Relaxed point defects in HgAgCaLaO4 (P2/c)

Each is one defect in a periodic cell, named by the atoms that it adds and removes. Nearby atoms may have rearranged, and its site needn't be the most stable one. Unless it was free, the lattice is the bulk crystal's, which may come from another functional.

Na in place of one Ca atom (Ag6Ca5Hg6La6NaO24, charge +1), loosely relaxed in r2SCAN:
48
Lattice="-2.1278 -7.3398 6.0601 6.6139 -7.3398 -0.0514 4.4862 7.3398 6.0087" pbc="T T T"
O 4.06 -4.605 0.872
Hg 6.038 -8.201 1.504
Ag 5.956 -4.497 1.533
La 2.727 -2.715 1.464
O 7.858 -4.417 2.127
O 1.364 -4.632 2.198
O 1.274 -0.919 2.278
O 3.605 1.687 3.042
O 3.171 -6.513 3.852
O 3.054 -2.778 3.893
Hg 5.237 1.265 4.203
Hg 5.072 -6.521 4.436
La 1.711 -4.677 4.44
La 8.262 -4.549 4.423
Ag 5.063 -10.158 4.535
Ca 1.722 -8.321 4.5
Ag 5.003 -2.781 4.459
Ca 8.305 -0.925 4.468
Ca 1.574 -1.12 4.562
O 0.314 -6.514 5.039
O 6.958 -6.546 5.089
O 6.939 -2.759 5.086
O 6.907 0.864 5.159
O 0.372 -2.898 5.256
O 2.072 -8.297 6.816
O 8.647 -4.626 6.794
O 2.074 -0.899 6.849
O 8.668 -0.821 6.804
Na 0.326 -6.538 7.333
Hg 3.929 -8.26 7.49
Ca 7.279 -6.403 7.471
La 7.299 -2.751 7.481
Hg 3.96 -0.893 7.492
Ca 7.233 0.924 7.49
Ag 3.94 2.711 7.51
La 0.557 -2.726 7.642
O 1.932 -4.903 7.863
Ag 3.977 -4.652 7.877
O 5.949 -4.595 8.132
O 5.837 -0.886 8.144
O 5.814 -8.175 8.155
O 7.624 -6.523 9.818
O 7.649 -2.727 9.863
O 0.941 -2.698 9.978
Ag 2.892 -2.778 10.542
Hg 2.908 0.811 10.454
La 6.354 -4.569 10.577
O 4.83 -2.803 11.13

Na in place of one Ca atom (Ag12Ca11Hg12La12NaO48, charge -1), relaxed in r2SCAN:
96
Lattice="-11.1001 0 -5.9574 8.7417 7.3398 -6.1115 8.7417 -7.3398 -6.1115" pbc="T T T"
Hg 5.83 -0.872 -16.64
O 7.687 -0.908 -15.971
O 2.86 -2.727 -14.258
O 2.899 0.851 -14.281
O 9.506 0.839 -14.232
Ca 8.092 -0.933 -13.663
Hg 11.394 0.846 -13.656
La 1.477 -4.609 -13.576
Ag 4.784 -2.743 -13.622
Ca 1.479 -0.944 -13.603
Hg 4.778 0.856 -13.629
La 1.484 2.762 -13.599
O 0.1 -2.727 -12.977
O 6.716 -2.743 -13
O 6.652 0.845 -12.973
O 13.291 0.851 -13.046
O 0.1 4.6 -12.973
O 0.053 0.856 -12.939
O 15.052 -0.85 -11.353
O 1.857 -4.495 -11.261
O 8.448 -0.854 -11.284
O 8.397 2.733 -11.264
O 1.84 -0.827 -11.249
O 1.784 2.748 -11.219
Ca 13.634 0.938 -10.685
Na 0.412 -6.409 -10.578
Ag 3.761 -4.551 -10.625
La 0.414 -2.781 -10.576
La 7.033 -2.759 -10.625
Hg -2.888 -0.86 -10.551
Hg 3.719 -0.861 -10.605
Hg 10.331 -0.857 -10.649
Ca 7.026 0.941 -10.631
Ca 0.416 0.954 -10.577
Ag -2.885 2.744 -10.555
Ag 3.712 2.746 -10.595
Ag 10.325 2.74 -10.644
La 7.029 4.578 -10.641
La 0.413 4.655 -10.573
Ag -2.93 -4.551 -10.53
O 5.682 -4.612 -9.978
O 5.602 -0.854 -9.956
O 12.214 -0.851 -10.01
O 5.646 2.731 -9.979
O 12.259 2.733 -10.03
O -1.025 -4.5 -9.896
O -1.01 -0.826 -9.907
O -0.956 2.746 -9.936
O 7.39 0.85 -8.268
O -5.882 -2.741 -8.154
O 0.735 -2.727 -8.179
O 7.338 -2.732 -8.24
O -5.817 0.845 -8.182
O 0.78 0.853 -8.215
O 0.735 4.601 -8.179
O 7.34 4.604 -8.248
La -0.639 -4.61 -7.583
La 5.968 -4.596 -7.599
Ag 2.663 -2.731 -7.569
Ag 9.272 -2.73 -7.63
Ca -0.647 -0.946 -7.553
Ca 5.966 -0.943 -7.599
Hg 2.66 0.86 -7.571
Hg 9.273 0.861 -7.625
La -0.648 2.763 -7.56
La 5.969 2.76 -7.602
Ag 2.664 4.594 -7.563
Ag 9.273 4.594 -7.636
Ca 5.968 6.405 -7.6
Ag -3.949 -2.744 -7.536
Ca -7.259 -0.931 -7.492
Hg -3.944 0.855 -7.523
O 4.596 -2.733 -6.957
O -2.025 -2.73 -6.899
O -8.67 0.842 -6.921
O -2.064 0.851 -6.872
O 4.544 0.852 -6.931
O 4.597 4.604 -6.95
O 6.249 -4.608 -5.219
O -6.853 -0.92 -5.187
O -0.282 -0.853 -5.19
O 6.328 -0.854 -5.241
O -0.33 2.733 -5.168
O 6.283 2.733 -5.221
La 4.895 -2.757 -4.569
Hg 1.601 -0.856 -4.551
Ca 4.906 0.942 -4.567
Ag 1.603 2.74 -4.553
La 4.9 4.579 -4.555
Hg -4.996 -0.878 -4.518
Ca -1.702 0.935 -4.51
O 3.483 -0.851 -3.915
O 3.532 2.733 -3.935
O -3.119 -0.85 -3.845
O -1.355 0.85 -2.15
Hg 0.542 0.848 -1.54
